Relaxed structures: In0.1875Al0.8125N/In0.25Al0.75N on ZnO(0001)

Each layer is strained to the substrate's lattice, and an alloy is one quasirandom cell.

A superlattice of the two layers (36 Al, 12 In and 48 N atoms), relaxed in r2SCAN:
96
Lattice="6.456 0 0 -3.228 5.5911 0 0 0 30.7318" pbc="T T T"
N 1.62 0.741 0.464
N 4.816 0.739 0.454
N 3.218 3.87 0.567
N -0.01 3.834 0.782
In 3.22 1.84 1.212
Al -1.616 4.666 1.246
Al 1.597 4.666 1.244
In -0.012 1.784 1.263
N -1.507 4.758 3.158
N 1.494 4.76 3.157
N 3.223 1.712 3.356
N -0.005 1.857 3.435
Al -0.005 3.772 3.816
In 3.221 3.757 3.848
Al 1.619 0.915 3.908
Al 4.828 0.915 3.91
N -0.002 3.754 5.74
N 1.617 0.922 5.81
N 4.835 0.922 5.811
N 3.226 3.734 5.97
Al -0.001 1.882 6.32
Al 3.226 1.856 6.394
Al -1.598 4.662 6.383
Al 1.595 4.661 6.383
N 0.001 1.892 8.228
N -1.598 4.66 8.25
N 3.229 1.874 8.287
N 1.6 4.66 8.25
Al 1.603 0.925 8.773
Al 4.855 0.925 8.772
Al 0.001 3.752 8.818
Al 3.229 3.766 8.8
N 1.593 0.801 10.624
N 4.871 0.8 10.622
N 0.004 3.871 10.708
N 3.232 3.896 10.723
In 3.233 1.867 11.323
Al -1.594 4.689 11.319
Al 1.602 4.69 11.319
In 0.003 1.88 11.432
N -1.484 4.747 13.241
N 1.498 4.75 13.242
N 3.239 1.741 13.447
N 0.007 1.877 13.605
Al 1.667 0.905 13.997
Al 4.806 0.904 14.008
Al 0.009 3.81 13.962
In 3.234 3.771 13.984
N 1.766 0.846 15.873
N 4.713 0.845 15.894
N 0.013 3.911 15.877
N 3.236 3.72 16.136
In 0.018 1.868 16.455
Al -1.591 4.69 16.55
Al 3.233 1.82 16.578
Al 1.613 4.684 16.573
N -1.699 4.752 18.419
N 3.231 1.842 18.523
N 1.723 4.737 18.462
N 0.024 1.726 18.576
Al 3.26 3.756 19.004
Al 1.601 0.905 19.132
Al 4.875 0.931 19.094
In -0.012 3.734 19.17
N 3.394 3.814 20.891
N 4.99 1.008 20.965
N 1.498 0.849 21.061
N -0.115 3.651 21.304
In 3.239 1.881 21.678
Al -1.635 4.66 21.736
In 1.678 4.666 21.742
Al 0.002 1.83 21.75
N -0.014 1.833 23.708
N -1.656 4.654 23.665
N 3.221 1.87 23.82
N 1.623 4.651 23.873
Al 1.617 0.906 24.281
Al 4.815 0.924 24.331
Al -0.032 3.734 24.259
Al 3.231 3.718 24.35
N 1.735 0.851 26.158
N 4.7 0.87 26.194
N 3.228 3.71 26.235
N -0.028 3.867 26.161
Al 1.606 4.663 26.746
Al 3.214 1.85 26.815
In -0.002 1.854 26.799
Al -1.635 4.664 26.777
N 1.727 4.714 28.639
N -1.752 4.719 28.657
N 3.212 1.866 28.765
N -0.01 1.724 28.913
Al 1.604 0.886 29.339
Al 4.827 0.882 29.324
Al 3.214 3.762 29.321
In -0.01 3.774 29.388

A superlattice of the two layers (37 Al, 11 In and 48 N atoms), relaxed in r2SCAN:
96
Lattice="6.456 0 0 -3.228 5.5911 0 0 0 30.7318" pbc="T T T"
N -1.51 4.739 0.606
N -0.017 1.831 0.687
N 3.221 1.699 0.804
N 1.48 4.732 0.843
Al 1.596 0.909 1.321
Al -0.035 3.719 1.285
Al 4.834 0.927 1.377
In 3.25 3.725 1.356
N 1.587 0.915 3.249
N -0.041 3.711 3.216
N 4.828 0.934 3.285
N 3.212 3.718 3.468
Al -0.018 1.866 3.828
Al 1.571 4.65 3.834
Al 3.205 1.843 3.871
Al -1.619 4.65 3.862
N -0.011 1.874 5.73
N 1.579 4.648 5.717
N -1.613 4.652 5.734
N 3.208 1.855 5.768
Al 1.592 0.908 6.274
Al 4.834 0.906 6.258
Al -0.013 3.743 6.305
Al 3.21 3.752 6.281
N 1.585 0.782 8.124
N 4.852 0.779 8.111
N -0.009 3.859 8.2
N 3.217 3.878 8.222
In 3.221 1.847 8.833
Al -1.603 4.674 8.825
Al 1.585 4.676 8.824
In -0.012 1.863 8.909
N -1.483 4.735 10.757
N 1.48 4.739 10.757
N 3.231 1.712 10.97
N -0.001 1.861 11.073
Al 1.635 0.903 11.509
Al 4.822 0.902 11.52
Al 0.001 3.766 11.477
In 3.225 3.756 11.46
N 1.634 0.908 13.402
N 4.835 0.905 13.422
N 0.01 3.746 13.413
N 3.234 3.713 13.598
Al 0.014 1.838 13.925
Al 3.228 1.83 14.034
Al -1.605 4.675 14.012
Al 1.622 4.667 14.037
N 0.026 1.724 15.812
N -1.696 4.746 15.869
N 1.725 4.73 15.914
N 3.231 1.844 15.96
Al 3.263 3.755 16.444
Al 1.588 0.916 16.515
Al 4.894 0.941 16.473
In -0.009 3.698 16.56
N 5.02 1.036 18.35
N 3.401 3.822 18.323
N 1.493 0.871 18.455
N -0.103 3.664 18.701
In 3.252 1.882 19.077
Al -1.625 4.676 19.139
In 1.686 4.692 19.141
Al 0.014 1.852 19.173
N 0.001 1.852 21.13
N -1.637 4.671 21.076
N 3.24 1.886 21.228
N 1.639 4.669 21.28
Al 1.638 0.921 21.692
Al -0.013 3.757 21.679
Al 4.827 0.937 21.751
Al 3.246 3.735 21.771
N 1.758 0.863 23.565
N 4.714 0.881 23.618
N -0.008 3.89 23.587
N 3.242 3.727 23.674
In 0.022 1.867 24.193
Al 3.227 1.853 24.247
Al -1.611 4.689 24.209
Al 1.619 4.683 24.201
N 1.733 4.734 26.118
N -1.724 4.751 26.094
N 3.221 1.861 26.204
N 0.019 1.73 26.289
Al 3.25 3.761 26.729
Al 1.597 0.909 26.816
Al 4.866 0.931 26.77
In -0.013 3.75 26.832
N 4.979 1.002 28.645
N 3.379 3.811 28.637
N 1.493 0.848 28.739
N -0.124 3.637 28.965
Al -0.006 1.823 29.434
In 3.232 1.853 29.393
Al -1.614 4.672 29.424
In 1.638 4.674 29.449
